Relaxed structures: amorphous SiO2/HfO2 with an oxide layer of 75% Ra and 25% Sc

Each slab has the added oxide between SiO2 below and HfO2 above. Learned potentials melted, quenched and relaxed it. DFT then relaxed only its middle, for up to 12 steps.

A slab (Hf24O105Ra6Sc2Si24), relaxed in r2SCAN:
161
Lattice="10.5 0 0 0 10.5 0 0 0 30" pbc="T T F"
O 8.34 2.939 5.275
O 9.342 5.638 5.515
O 2.795 9.296 5.706
O 0.24 7.899 5.839
O 4.373 0.968 5.863
O 0.444 3.66 5.873
Si 9.357 4.074 5.961
O 2.63 5.498 5.98
O 7.881 7.636 6.236
O 5.598 9.187 6.286
O 5.832 3.13 6.404
Si 9.432 7.019 6.382
Si 4.148 9.952 6.411
O 2.979 3.093 6.48
Si 1.805 4.212 6.605
O 5.072 6.774 6.573
Si 1.552 8.604 6.578
Si 4.413 2.364 6.712
Si 7.42 2.819 6.684
Si 6.339 7.835 6.85
Si 3.541 6.37 7.028
O 8.438 3.956 7.359
O 2.469 7.542 7.443
O 0.802 9.751 7.442
O 7.462 1.465 7.617
O 9.897 6.681 7.923
O 3.784 10.035 8.003
O 1.189 4.68 8.062
O 4.423 2.023 8.3
O 3.766 5.393 8.303
O 6.7 7.83 8.427
Si 0.62 0.262 8.681
O 9.77 1.144 8.668
O 1.883 1.278 8.682
Si 3.447 0.871 8.865
Si 0.252 5.694 8.923
Si 8.202 1.289 9.071
O 6.461 4.908 9.308
Si 4.875 5.412 9.544
O 7.65 10.301 9.54
O 9.388 4.863 9.656
Si 7.506 8.659 9.679
O 7.926 2.635 9.858
O 4.764 6.988 9.942
Si 7.875 4.272 10.009
O 8.991 8.084 10.013
O 0.739 9.95 10.047
O 0.727 6.588 10.171
O 3.838 0.648 10.403
O 4.244 4.642 10.823
O 6.658 8.347 11.03
Si 10.018 7.336 11.075
Si 5.204 7.708 11.317
O 7.56 4.356 11.605
Si 0.726 9.979 11.649
O 4.195 8.879 11.755
Si 3.736 10.427 11.838
O 0.325 8.452 11.992
O 9.334 6.451 12.168
O 10.21 0.545 12.303
O 2.187 10.287 12.266
Si 4.302 5.103 12.413
O 6.829 1.925 12.52
O 5.092 6.578 12.477
Si 6.886 3.531 12.854
O 4.514 0.745 12.98
O 5.338 4.045 13.105
Ra 10.434 4.3 13.244
O 2.916 5.138 13.195
Si 6.122 0.848 13.555
O 6.644 9.865 13.77
Si 10.479 0.77 13.951
O 1.067 1.941 14.166
O 7.773 3.854 14.15
Ra 8.683 8.168 14.262
O 0.389 9.827 14.583
O 9.088 1.262 14.671
Ra 2.121 7.816 14.666
O 5.988 1.651 14.966
Ra 3.456 2.775 15.043
O 0.346 6.048 15.334
Sc 7.926 2.464 15.663
Ra 5.695 9.707 16.534
O 9.309 3.666 16.575
O 7.923 8.071 16.78
O 3.152 0.929 16.912
Ra 0.379 1.156 16.96
Hf 0.228 5.073 16.986
O 3.25 8.1 16.984
O 1.834 3.905 17.189
O 7.483 1.396 17.408
O 9.494 5.758 18.494
O 1.638 6.087 18.559
Hf 8.423 7.915 18.605
O 9.492 10.002 18.651
Hf 3.153 0.844 18.822
O 4.177 2.728 18.848
O 10.484 7.893 18.773
O 4.145 5.994 18.907
Hf 3.031 7.949 18.874
O 4.452 9.685 18.921
Hf 2.764 4.401 19
O 9.246 2.613 19.083
O 1.867 9.803 19.109
Hf 8.141 0.839 19.152
Sc 8.227 4.428 19.151
O 7.069 6.496 19.346
O 1.567 1.997 19.413
O 7.103 9.374 19.352
O 6.466 4.109 20.058
Hf 0.27 6.316 20.212
Hf 0.227 9.353 20.233
O 1.254 4.427 20.326
O 6.54 1.134 20.376
Hf 5.498 5.981 20.38
Hf 0.103 2.716 20.552
Hf 5.218 2.656 20.555
O 1.615 7.761 20.606
Hf 5.559 9.75 20.558
O 4.627 7.867 20.745
O 9.646 0.796 20.869
O 4.079 0.851 20.867
O 4.009 4.354 20.888
O 9.303 4.455 20.859
O 9.315 7.84 20.866
O 2.259 2.616 22.476
O 7.511 2.616 22.466
O 2.261 6.115 22.477
O 7.512 6.116 22.466
O 2.259 9.618 22.477
O 7.51 9.617 22.467
O 4.785 2.612 22.671
O 10.038 2.613 22.666
O 4.786 6.111 22.67
O 10.039 6.114 22.664
O 4.785 9.612 22.671
O 10.037 9.612 22.668
Hf 3.672 0.863 22.963
Hf 8.924 0.862 22.951
Hf 3.672 4.362 22.963
Hf 8.924 4.363 22.951
Hf 3.674 7.862 22.962
Hf 8.925 7.862 22.951
Hf 1.007 2.611 24.059
Hf 6.261 2.611 24.053
Hf 1.007 6.111 24.058
Hf 6.261 6.111 24.052
Hf 1.007 9.611 24.059
Hf 6.261 9.611 24.053
O 2.302 0.865 24.436
O 7.554 0.864 24.423
O 2.301 4.362 24.434
O 7.554 4.364 24.422
O 2.302 7.864 24.433
O 7.553 7.863 24.421
O 5.115 0.861 24.484
O 10.361 0.862 24.479
O 5.114 4.362 24.484
O 10.36 4.363 24.48
O 5.114 7.861 24.484
O 10.36 7.861 24.481

A slab (Hf24O105Ra6Sc2Si24), relaxed in r2SCAN:
161
Lattice="10.5 0 0 0 10.5 0 0 0 30" pbc="T T F"
O 6.88 1.986 5.444
O 9.453 3.037 5.434
O 0.9 5.006 5.537
O 8.8 5.603 5.658
O 7.811 8.13 5.679
O 8.746 0.333 5.817
O 3.539 5.602 5.835
O 6.226 5.941 5.937
Si 8.409 1.913 6.02
O 1.839 7.519 6.048
O 4.389 0.881 6.096
O 4.967 3.49 6.143
Si 9.922 4.499 6.054
Si 2.026 5.938 6.301
Si 7.684 6.596 6.28
O 2.057 10.131 6.348
Si 5.539 1.998 6.367
O 10.185 8.838 6.367
Si 8.664 9.329 6.427
Si 4.941 5.082 6.454
Si 1.22 8.806 6.791
Si 3.386 0.126 7.138
O 8.416 2.32 7.591
O 10.035 4.465 7.683
O 3.985 9.291 7.824
O 5.978 1.661 7.913
O 1.813 5.718 7.902
O 7.998 6.759 7.895
O 8.048 9.364 7.947
O 4.933 5.23 8.057
O 3.024 1.074 8.381
O 1.264 8.725 8.412
O 1.68 3.224 8.48
Si 0.859 4.606 8.597
O 5.887 7.891 8.606
Si 7.259 2.281 8.706
Si 7.469 8.053 8.747
Si 4.512 8.521 9.125
Si 2.782 2.378 9.262
O 6.716 3.679 9.318
O 10.28 0.127 9.432
O 4.195 3.092 9.412
Si 5.202 4.348 9.368
O 3.73 7.272 9.768
Si 0.722 9.322 9.799
O 7.927 1.461 9.976
O 0.524 5.04 10.119
O 7.828 8.085 10.279
O 4.567 9.56 10.435
Si 9.341 0.821 10.539
O 2.191 2.081 10.717
O 4.971 5.201 10.681
O 10.352 8.302 10.724
O 1.94 9.886 10.69
Si 3.892 6.592 11.311
Si 8.89 8.501 11.437
O 10.173 1.806 11.496
Si 3.254 9.411 11.496
O 8.799 10.169 11.547
O 2.67 5.514 11.557
Si 1.053 5.301 11.689
Si 1.176 2.306 11.935
O 3.054 7.94 12.046
Ra 6.305 0.366 12.299
O 0.911 3.807 12.388
O 5.072 6.677 12.472
O 4.537 2.277 12.602
O 0.249 6.196 12.706
O 3.682 10.369 12.716
Sc 5.071 4.343 12.781
O 8.2 8.04 12.773
O 1.842 1.583 13.214
O 6.98 4.755 13.39
Si 3.471 1.381 13.469
Sc 6.803 6.709 13.58
O 3.989 4.552 14.22
Ra 9.415 4.611 14.595
O 3.895 1.198 14.968
Ra 2.827 6.683 15.001
O 8.263 6.795 15.195
O 5.728 7.066 15.302
Si 7.029 6.798 16.304
Ra 4.791 3.433 16.475
Ra 9.732 9.091 16.589
Ra 4.887 9.803 16.616
O 1.966 8.458 16.934
O 6.727 1.301 16.975
O 2.391 5.029 16.98
O 7.035 5.325 16.988
O 7.195 8.201 17.118
O 8.456 3.223 18.707
O 8.498 10.064 18.72
O 3.254 2.946 18.765
O 0.704 3.052 18.816
Hf 1.925 4.735 18.821
O 8.631 6.723 18.822
O 0.658 10.262 18.791
O 3.24 10.358 18.764
Hf 7.223 1.457 18.868
O 5.959 3.274 18.888
O 0.998 6.669 18.919
Hf 1.912 8.587 18.895
O 5.996 6.692 18.975
O 5.963 10.052 18.952
Hf 7.327 4.945 19.096
Hf 2.014 1.422 19.337
Hf 7.304 8.383 19.256
O 3.559 8.221 20.02
O 3.52 5.085 20.059
Hf 9.796 3.176 20.333
Hf 4.618 3.16 20.364
Hf 9.996 6.651 20.363
Hf 4.606 10.182 20.389
Hf 9.795 10.181 20.386
O 8.708 1.415 20.475
Hf 4.73 6.638 20.466
O 8.726 4.936 20.587
O 5.934 1.427 20.708
O 8.737 8.419 20.694
O 3.422 1.416 20.779
O 0.736 4.862 20.789
O 0.769 8.493 20.771
O 0.71 1.399 20.875
O 5.99 4.889 20.862
O 5.963 8.436 20.909
O 4.83 3.167 22.508
O 10.08 3.162 22.5
O 4.83 6.667 22.507
O 10.078 6.666 22.5
O 4.832 10.169 22.508
O 10.081 10.167 22.504
O 2.111 3.168 22.695
O 7.359 3.169 22.701
O 2.11 6.667 22.7
O 7.36 6.67 22.707
O 2.111 10.166 22.699
O 7.361 10.171 22.702
Hf 0.996 1.416 22.981
Hf 6.245 1.42 22.991
Hf 0.998 4.915 22.982
Hf 6.248 4.919 22.992
Hf 0.998 8.417 22.983
Hf 6.248 8.421 22.99
Hf 3.581 3.167 24.091
Hf 8.835 3.167 24.089
Hf 3.584 6.666 24.092
Hf 8.838 6.667 24.091
Hf 3.583 10.166 24.091
Hf 8.835 10.169 24.09
O 2.438 1.419 24.507
O 4.881 1.417 24.468
O 7.69 1.42 24.515
O 10.133 1.418 24.46
O 2.438 4.917 24.512
O 4.882 4.918 24.466
O 7.692 4.918 24.518
O 10.133 4.915 24.457
O 2.439 8.418 24.513
O 4.881 8.416 24.463
O 7.691 8.423 24.517
O 10.133 8.412 24.459

A slab (Hf24O105Ra6Sc2Si24), relaxed in r2SCAN:
161
Lattice="10.5 0 0 0 10.5 0 0 0 30" pbc="T T F"
O 8.882 0.385 5.219
O 0.942 1.291 5.312
O 3.593 0.827 5.446
O 0.524 9.231 5.441
O 6.196 0.616 5.531
O 0.556 6.672 5.673
Si 10.387 0.167 5.799
O 7.774 2.646 6.012
O 2.601 3.229 5.954
Si 7.65 1.052 6.064
Si 2.325 1.642 6.055
O 9.667 4.363 6.17
O 2.803 8.039 6.178
Si 1.197 8.036 6.294
Si 4.857 0.524 6.429
O 7.023 5.058 6.435
O 5.389 7.23 6.361
Si 0.125 5.529 6.739
Si 8.195 3.984 6.791
O 4.294 5.002 6.766
Si 5.708 5.776 7.022
Si 4.173 8.086 7.038
O 4.696 9.592 7.131
Si 2.924 4.26 7.169
O 10.269 0.291 7.409
O 1.544 5.079 7.399
O 7.701 0.554 7.616
O 2.305 1.253 7.658
O 4.858 1.587 7.687
O 9.619 6.216 7.833
O 0.794 8.129 7.891
O 8.791 8.791 8.313
Si 8.999 10.402 8.319
O 8.339 3.732 8.387
O 3.883 7.493 8.532
Si 3.509 1.893 8.565
O 3.242 3.494 8.574
O 5.988 5.991 8.61
Si 9.894 7.629 8.57
Si 5.151 7.088 9.472
O 6.047 8.39 9.72
O 9.099 0.485 9.851
O 3.601 1.254 10.006
Si 8.331 3.701 9.983
O 10.161 7.436 10.136
O 7.321 2.459 10.361
O 9.831 3.303 10.511
O 7.768 5.01 10.712
Si 7.992 1.088 10.943
O 4.767 6.501 10.943
O 6.859 10.442 10.972
O 0.795 5.322 11.149
Si 6.729 8.864 11.108
Si 3.469 0.522 11.472
Si 0.386 6.84 11.457
O 7.976 7.973 11.521
O 3.49 9.396 11.465
Ra 4.948 3.677 11.82
Si 0.084 4.005 11.786
O 1.603 7.809 11.776
O 1.904 0.816 11.909
Sc 8.114 6.092 12.297
O 4.603 1.175 12.351
O 1.395 3.262 12.378
O 5.737 8.59 12.391
O 8.435 1.344 12.451
Si 5.143 7.082 12.466
Si 2.754 8.527 12.646
O 9.932 6.833 12.757
O 9.418 4.225 12.922
Si 1.528 1.817 13.13
O 6.206 6.071 13.107
Ra 9.931 9.56 13.084
O 3.714 7.279 13.194
O 0.167 1.496 13.865
O 2.193 9.356 13.87
O 2.733 1.745 14.19
Sc 8.998 2.576 14.167
O 4.21 3.972 14.288
Ra 5.89 0.264 14.561
Si 3.323 2.96 15.135
O 7.318 2.471 15.191
O 8.563 9.958 15.225
O 1.987 3.703 15.748
O 4.231 9.043 15.836
Ra 4.212 6.187 15.991
Hf 2.396 9.727 16.03
O 9.663 3.232 16.051
O 0.752 8.6 16.058
O 4.098 2.074 16.258
O 0.926 0.691 16.415
Ra 10.444 6.105 16.391
Hf 9.692 9.795 16.792
Hf 0.826 2.536 16.95
Hf 7.658 2.696 17.135
O 5.906 3.929 17.441
O 8.888 1.045 17.704
O 8.88 8.171 17.666
O 6.221 1.418 17.885
O 2.352 6.196 17.857
O 5.92 6.744 17.879
O 2.751 9.819 18.002
O 8.279 4.467 18.09
Hf 4.599 2.544 18.222
O 2.507 2.777 18.198
Ra 5.645 9.309 18.331
O 0.054 2.766 18.883
Hf 6.385 5.307 18.93
O 0.05 9.777 18.878
O 10.433 6.205 19.04
O 4.551 4.272 19.611
Hf 9.553 8.046 19.583
Hf 9.512 0.941 19.694
Hf 9.58 4.473 19.704
Hf 2.054 6.337 19.731
O 3.856 1.234 19.828
Hf 2.113 9.671 19.833
O 3.587 7.998 19.931
O 8.039 6.101 20.033
Hf 2.005 2.636 20.101
O 8.25 2.673 20.089
O 8.216 9.732 20.058
O 1.26 4.492 20.35
O 1.036 8.025 20.296
O 1.052 0.927 20.42
O 5.697 6.189 21.035
O 5.642 9.676 21.151
O 5.69 2.673 21.288
O 9.09 0.932 21.72
O 9.123 4.479 21.682
O 3.228 6.124 21.73
Hf 4.603 7.924 21.71
O 9.094 7.891 21.656
Hf 4.714 0.937 21.754
O 3.205 2.787 21.779
Hf 4.734 4.434 21.762
O 3.165 9.77 21.751
Hf 7.604 2.696 22.047
Hf 7.603 6.199 22.046
Hf 7.604 9.697 22.05
O 6.713 0.946 22.672
O 0.689 2.687 22.703
O 6.715 4.447 22.665
O 0.688 6.192 22.706
O 6.713 7.947 22.673
O 0.687 9.691 22.715
Hf 10.125 0.945 23.419
Hf 10.127 4.445 23.407
Hf 10.126 7.945 23.415
O 3.766 0.943 23.593
Hf 2.439 2.692 23.64
O 3.768 4.447 23.591
Hf 2.44 6.193 23.642
O 3.77 7.945 23.603
Hf 2.441 9.69 23.645
O 8.911 2.694 23.766
O 8.909 6.189 23.762
O 8.909 9.691 23.772
O 1.4 0.945 24.488
O 1.401 4.44 24.479
O 1.399 7.939 24.487

A slab (Hf24O105Ra6Sc2Si24), relaxed in r2SCAN:
161
Lattice="10.5 0 0 0 10.5 0 0 0 30" pbc="T T F"
O 8.595 2.858 5.371
O 0.786 3.398 5.547
O 10.207 0.818 5.635
O 5.875 2.416 5.692
O 2.65 5.409 5.709
O 3.262 2.797 5.846
O 3.583 8.041 5.919
O 1.741 9.798 5.911
Si 10.053 2.413 5.973
O 4.184 0.282 6.131
Si 7.246 3.088 6.272
Si 2.167 3.931 6.25
O 9.866 8.601 6.329
Si 4.482 1.883 6.376
Si 0.245 10.005 6.445
O 5.073 6.066 6.483
Si 3.532 6.531 6.523
O 7.477 7.368 6.521
Si 3.209 9.513 6.507
O 7.181 4.684 6.555
Si 6.567 6.095 7.058
Si 8.673 8.107 7.353
O 10.048 2.59 7.583
O 7.49 2.323 7.681
O 2.063 4.099 7.885
O 4.572 2.184 7.966
O 2.935 6.519 8.044
O 0.291 10.341 8.036
O 3.147 9.309 8.109
O 8.343 9.506 8.148
Si 8.811 2.454 8.603
O 8.938 7.068 8.622
O 6.499 6.269 8.679
Si 2.335 5.307 8.956
Si 9.527 10.202 9.045
Si 4.935 1.63 9.44
O 8.718 3.799 9.44
O 4.869 0.03 9.475
O 9.059 1.174 9.534
Si 3.606 9.542 9.643
Si 7.71 6.729 9.667
O 6.456 1.917 9.948
O 1.045 5.611 9.919
O 3.553 4.981 10.008
O 7.382 8.115 10.447
O 4.215 8.23 10.385
O 9.661 9.391 10.408
O 3.939 2.191 10.6
O 2.485 10.183 10.637
O 7.958 5.64 10.873
Si 8.597 4.128 11.007
Si 8.332 9.113 11.306
Si 7.055 1.551 11.41
Si 0.735 5.226 11.492
O 10.088 4.089 11.626
Si 3.593 5.042 11.631
O 7.651 0.052 11.66
O 7.947 2.854 11.777
O 1.047 8.542 11.944
Si 4.42 7.997 11.987
O 2.1 4.665 12.136
Si 4.343 2.369 12.18
O 3.902 6.487 12.245
Si 2.078 9.76 12.196
O 4.647 3.99 12.29
O 5.776 1.593 12.4
O 0.08 6.337 12.431
O 5.884 8.125 12.623
O 8.877 8.302 12.612
O 3.491 9.085 12.783
Si 10.492 7.875 12.969
O 1.448 0.257 13.244
O 3.48 1.806 13.346
O 7.835 4.986 13.679
Hf 7.045 6.907 13.786
O 0.836 3.011 14.161
Sc 9.638 3.921 14.361
O 0.283 8.086 14.478
Ra 5.622 0.013 14.673
O 5.579 5.98 14.703
Hf 1.957 1.56 14.761
O 7.299 2.22 14.818
Hf 6.296 4.026 14.847
O 7.306 8.116 15.198
O 10.125 5.528 15.352
O 4.638 3.179 15.528
Ra 2.102 6.43 15.606
O 3.45 0.503 16.038
O 0.779 0.607 16.195
O 9.535 3.162 16.238
O 7.19 4.285 16.575
Ra 9.438 8.999 16.65
Sc 7.654 2.275 16.774
O 2.117 2.765 16.842
O 1.616 8.517 17.114
Hf 9.627 5.121 17.223
Ra 5.91 6.75 17.328
Hf 4.082 2.638 17.368
O 5.907 1.462 17.549
Hf 2.36 10.19 17.532
Hf 0.209 2.088 17.555
O 8.909 1.239 17.932
O 0.931 5.734 17.861
O 8.489 6.543 17.863
O 4.67 4.339 18.226
O 6.909 9.215 18.223
O 4.059 8.928 18.42
O 10.141 3.761 18.73
O 1.097 0.757 18.849
O 3.651 1.079 18.842
Hf 5.474 10.313 18.848
Hf 1.235 4.988 19.702
O 2.732 3.433 19.953
O 2.907 6.271 20.014
Hf 4.472 4.531 20.228
Ra 8.051 7.531 20.215
Hf 2.202 1.383 20.423
Ra 8.32 2.59 20.395
Hf 3.579 8.209 20.382
O 2.352 9.705 20.609
O 5.596 2.974 20.735
O 5.54 6.26 20.665
O 5.356 9.547 20.698
O 0.576 2.528 20.841
O 0.134 6.136 20.766
O 4.15 0.995 22.394
O 9.401 1.001 22.388
O 4.146 4.499 22.392
O 9.395 4.501 22.389
O 4.149 7.999 22.395
O 9.398 7.992 22.392
O 1.426 0.994 22.59
O 6.678 0.995 22.581
O 1.424 4.495 22.595
O 6.674 4.495 22.582
O 1.426 7.989 22.593
O 6.675 7.996 22.583
Hf 0.311 2.744 22.876
Hf 5.56 2.744 22.873
Hf 0.31 6.242 22.882
Hf 5.559 6.245 22.872
Hf 0.313 9.742 22.875
Hf 5.559 9.746 22.876
Hf 2.897 0.993 23.98
Hf 8.147 0.995 23.971
Hf 2.898 4.493 23.98
Hf 8.144 4.494 23.973
Hf 2.897 7.991 23.982
Hf 8.145 7.994 23.974
O 4.19 2.744 24.346
O 9.438 2.747 24.344
O 4.193 6.245 24.348
O 9.439 9.748 24.342
O 1.749 2.743 24.406
O 6.997 2.745 24.399
O 1.75 6.242 24.412
O 6.998 6.245 24.397
O 9.439 6.244 24.353
O 1.748 9.741 24.405
O 4.191 9.747 24.351
O 6.998 9.745 24.4

A slab (Hf24O105Ra6Sc2Si24), relaxed in r2SCAN:
161
Lattice="10.5 0 0 0 10.5 0 0 0 30" pbc="T T F"
O 2.804 2.815 5.421
O 8.186 3.61 5.402
O 4.209 0.537 5.631
O 5.684 2.677 5.568
O 0.268 4.088 5.742
O 9.304 6.249 5.658
O 7.726 0.898 5.786
O 0.856 7.983 5.843
Si 4.201 2.12 5.994
Si 7.235 2.443 6.076
Si 9.264 4.665 6.075
O 8.827 8.846 6.085
O 6.186 9.282 6.064
O 3.549 8.567 6.151
Si 1.425 3.113 6.312
Si 9.853 7.605 6.395
Si 4.667 9.713 6.452
Si 7.643 9.903 6.477
O 0.707 1.694 6.706
Si 2.077 8.446 6.827
O 1.689 9.894 7.431
O 4.124 2.274 7.599
O 8.797 4.752 7.63
O 7.365 2.613 7.699
O 1.978 3.761 7.697
Si 0.971 0.713 7.989
O 10.065 7.369 8.021
O 4.688 10.034 8.041
O 2.145 7.383 8.059
O 7.71 10.076 8.088
Si 2.926 2.761 8.566
Si 7.881 3.848 8.616
O 10.11 0.345 8.752
O 1.993 1.491 8.996
Si 0.854 7.152 9.024
O 6.482 4.344 9.278
Si 8.665 10.389 9.394
O 3.751 3.716 9.607
O 0.621 5.549 9.585
Si 4.827 9.596 9.556
O 8.99 3.616 9.766
O 6.183 8.663 9.821
Si 5.091 4.494 10.103
O 4.965 6.096 10.218
O 7.757 0.91 10.308
O 3.891 8.415 10.258
O 4.521 0.407 10.428
O 0.787 7.979 10.426
Si 10.048 4.663 10.483
O 9.337 9.367 10.489
Si 5.244 7.593 10.688
O 2.005 10.233 10.991
Si 0.401 9.883 11.176
O 10.455 0.975 11.278
O 9.15 5.76 11.262
Si 3.389 0.294 11.637
O 0.178 3.624 11.594
O 5.244 3.991 11.632
Si 7.501 1.042 11.916
O 3.385 1.952 12.068
Hf 10.004 7.367 12.186
O 5.866 7.679 12.184
O 6.115 1.75 12.305
Si 10.269 2.184 12.301
Si 4.818 2.671 12.508
O 8.612 2.073 12.594
O 0.228 9.206 12.648
O 7.379 10.056 12.562
O 3.844 10.027 12.925
Si 6.928 8.585 13.053
O 8.261 7.671 13.165
Ra 7.424 4.763 13.507
O 0.513 6.429 13.496
O 0.586 2.058 13.673
O 4.551 3.155 13.995
Sc 2.523 2.54 14.216
Ra 2.191 8.998 14.524
O 6.357 8.699 14.575
O 4.125 7.205 14.862
O 2.125 4.251 15.038
Hf 0.551 5.455 15.334
O 9.034 5.758 15.423
Si 5.151 8.164 15.575
O 2.675 1.224 15.667
O 7.005 4.089 15.96
Ra 4.49 4.751 16.42
O 0.977 7.081 16.352
Ra 8.409 8.166 16.4
O 4.532 9.435 16.407
O 10.419 4.026 16.691
Ra 0.338 1.479 16.91
O 5.832 7.412 16.883
Hf 8.481 4.534 17.094
Sc 3.889 0.891 17.265
O 5.072 2.364 17.8
O 10.259 9.216 17.886
Hf 1.216 7.842 18.18
O 2.591 9.378 18.162
O 8.195 6.162 18.282
O 3.305 6.83 18.366
Hf 4.645 8.332 18.37
O 2.697 2.006 18.505
O 8.622 2.989 18.459
O 7.851 9.925 18.781
O 4.845 10.189 19.088
O 1.008 6.088 19.293
Hf 4.42 2.714 19.653
O 6.029 4.191 19.716
O 0.687 0.643 19.758
O 6.1 7.883 19.752
Hf 9.703 9.794 19.799
Ra 0.701 3.341 19.996
Hf 7.544 2.973 20.125
Hf 7.571 6.493 20.123
O 0.901 8.602 20.128
Hf 2.409 10.129 20.103
Hf 6.593 10.148 20.213
O 6.036 1.582 20.308
Hf 2.657 6.355 20.255
O 3.368 4.515 20.523
O 3.472 8.235 20.644
O 8.591 1.003 20.699
O 8.589 4.7 20.722
O 8.674 8.096 20.667
O 3.437 1.232 20.793
O 2.124 2.906 22.321
O 7.374 2.914 22.324
O 2.129 6.412 22.32
O 7.377 6.41 22.326
O 2.127 9.917 22.325
O 7.378 9.911 22.325
O 4.652 2.909 22.518
O 9.902 2.912 22.52
O 4.655 6.412 22.522
O 9.905 6.41 22.514
O 4.657 9.911 22.515
O 9.904 9.911 22.522
Hf 3.538 1.16 22.808
Hf 8.79 1.16 22.808
Hf 3.542 4.66 22.804
Hf 8.788 4.661 22.809
Hf 3.542 8.162 22.806
Hf 8.791 8.16 22.809
Hf 0.876 2.909 23.908
Hf 6.123 2.91 23.908
Hf 0.877 6.409 23.904
Hf 6.127 6.41 23.912
Hf 0.876 9.91 23.91
Hf 6.126 9.91 23.908
O 2.169 1.162 24.284
O 4.976 1.16 24.335
O 7.418 1.163 24.279
O 10.228 1.161 24.336
O 2.171 4.66 24.274
O 4.978 4.66 24.333
O 7.42 4.662 24.284
O 10.229 4.663 24.334
O 2.171 8.162 24.276
O 4.979 8.164 24.336
O 7.421 8.16 24.282
O 10.23 8.158 24.335

A slab (Hf24O105Ra6Sc2Si24), relaxed in r2SCAN:
161
Lattice="10.5 0 0 0 10.5 0 0 0 30" pbc="T T F"
O 7.322 1.73 5.482
O 6.641 9.567 5.562
O 9.236 10.458 5.591
O 7.495 7.1 5.748
O 0.609 8.67 5.707
O 7.77 4.581 5.8
Si 7.697 0.242 6.034
O 1.306 0.767 5.95
O 10.034 6.24 6.013
O 4.83 7.526 6.149
O 2.22 6.694 6.207
Si 0.179 10.134 6.245
Si 6.352 8.117 6.294
O 3.028 2.708 6.421
Si 7.357 3.101 6.388
Si 8.454 5.959 6.39
O 4.219 4.967 6.51
Si 0.727 7.261 6.508
Si 3.73 6.478 6.774
O 5.844 3.1 7.006
Si 1.938 1.7 7.122
Si 4.263 3.494 7.177
O 8.655 2.882 7.317
O 7.672 0.173 7.668
O 0.671 2.4 7.923
O 6.643 8.289 7.877
O 0.143 10.117 7.875
O 8.443 6.073 8.023
O 0.541 7.594 8.108
O 2.887 0.908 8.209
O 3.634 6.554 8.372
Si 9.725 2.888 8.504
Si 7.491 9.409 8.677
O 3.903 3.24 8.769
Si 0.024 8.908 8.956
O 10.012 4.357 9.139
O 8.902 8.805 9.165
Si 9.065 5.612 9.449
Si 3.483 1.819 9.489
O 9.189 2.022 9.774
O 4.946 1.189 9.91
Si 3.968 6.694 9.911
O 6.556 9.574 9.954
O 5.499 6.271 10.066
O 7.764 5.034 10.182
O 9.92 6.543 10.548
O 3.469 8.175 10.471
O 0.551 8.94 10.466
Si 5.953 0.304 10.77
O 2.579 2.067 10.757
Si 6.583 5.646 11.062
O 3.182 5.957 11.209
O 7.249 1.075 11.292
Si 8.714 1.779 11.338
Si 10.483 7.789 11.481
O 7.23 6.866 11.871
Si 2.954 7.473 11.878
O 5.061 10.168 11.973
O 8.323 3.233 12.056
O 6.037 4.543 12.094
O 9.843 1.194 12.261
O 1.374 7.476 12.322
Ra 0.606 3.826 12.503
O 9.316 8.251 12.526
Si 7.026 3.564 13.002
O 4.024 7.954 13.018
Ra 3.629 1.821 13.127
Si 7.861 7.689 13.067
Si 5.116 9.202 13.268
O 6.702 8.778 13.46
O 6.144 2.406 13.597
O 7.655 4.403 14.252
O 8.062 6.903 14.448
O 10.195 5.381 14.474
O 4.692 10.041 14.541
O 1.775 2.902 14.626
Ra 9.814 0.32 14.998
Si 8.703 5.437 15.005
O 1.637 9.792 15.265
Sc 3.279 10.226 16.033
Ra 1.116 7.251 16.217
Ra 6.181 2.928 16.295
Sc 2.331 3.219 16.479
Ra 6.532 8.078 16.463
O 8.408 5.319 16.571
O 3.612 1.643 16.738
O 8.381 1.672 16.685
O 3.761 8.508 16.843
O 9.195 8.648 16.774
O 3.067 5.016 16.97
O 1.904 2.761 18.374
O 7.366 3.508 18.493
O 10.227 6.678 18.547
O 7.584 10.209 18.504
O 10.129 0.085 18.608
Hf 8.698 1.656 18.593
O 9.911 3.421 18.616
O 5.029 6.866 18.605
O 7.687 7.018 18.601
O 4.933 10.444 18.607
O 4.621 3.414 18.746
Hf 8.698 5.13 18.728
Hf 8.995 8.723 18.719
Hf 3.803 8.662 18.814
Hf 3.65 5.314 18.868
O 2.395 10.142 18.931
Hf 3.526 1.558 19
O 2.436 7.209 19.089
Hf 0.838 3.288 20.081
O 2.07 4.945 20.077
Hf 6.333 10.375 20.142
Hf 0.844 0.075 20.19
O 7.334 1.656 20.191
Hf 6.159 3.418 20.154
Hf 0.836 6.658 20.179
Hf 6.372 6.938 20.209
O 7.392 5.157 20.338
O 2.136 1.656 20.526
O 10.46 8.622 20.453
O 7.481 8.666 20.48
O 4.847 1.627 20.62
O 10.062 1.658 20.626
O 10.057 5.086 20.607
O 4.86 5.185 20.625
O 4.86 8.629 20.603
O 0.765 3.379 22.292
O 6.014 3.384 22.285
O 0.767 6.885 22.291
O 6.015 6.88 22.283
O 0.767 10.381 22.295
O 6.016 10.381 22.285
O 3.484 3.382 22.477
O 8.739 3.383 22.484
O 3.489 6.882 22.484
O 8.737 6.885 22.479
O 3.488 10.384 22.477
O 8.741 10.382 22.485
Hf 4.604 1.634 22.764
Hf 9.856 1.633 22.776
Hf 4.602 5.131 22.766
Hf 9.852 5.135 22.77
Hf 4.605 8.634 22.764
Hf 9.857 8.632 22.775
Hf 2.018 3.38 23.874
Hf 7.265 3.382 23.871
Hf 2.018 6.882 23.875
Hf 7.265 6.881 23.869
Hf 2.023 10.381 23.876
Hf 7.268 10.38 23.871
O 5.972 1.635 24.238
O 0.721 5.136 24.243
O 5.968 5.133 24.241
O 0.726 8.631 24.25
O 5.973 8.633 24.239
O 0.724 1.633 24.252
O 3.168 1.632 24.293
O 8.413 1.632 24.297
O 3.163 5.128 24.295
O 8.411 5.135 24.294
O 3.169 8.635 24.294
O 8.414 8.63 24.298
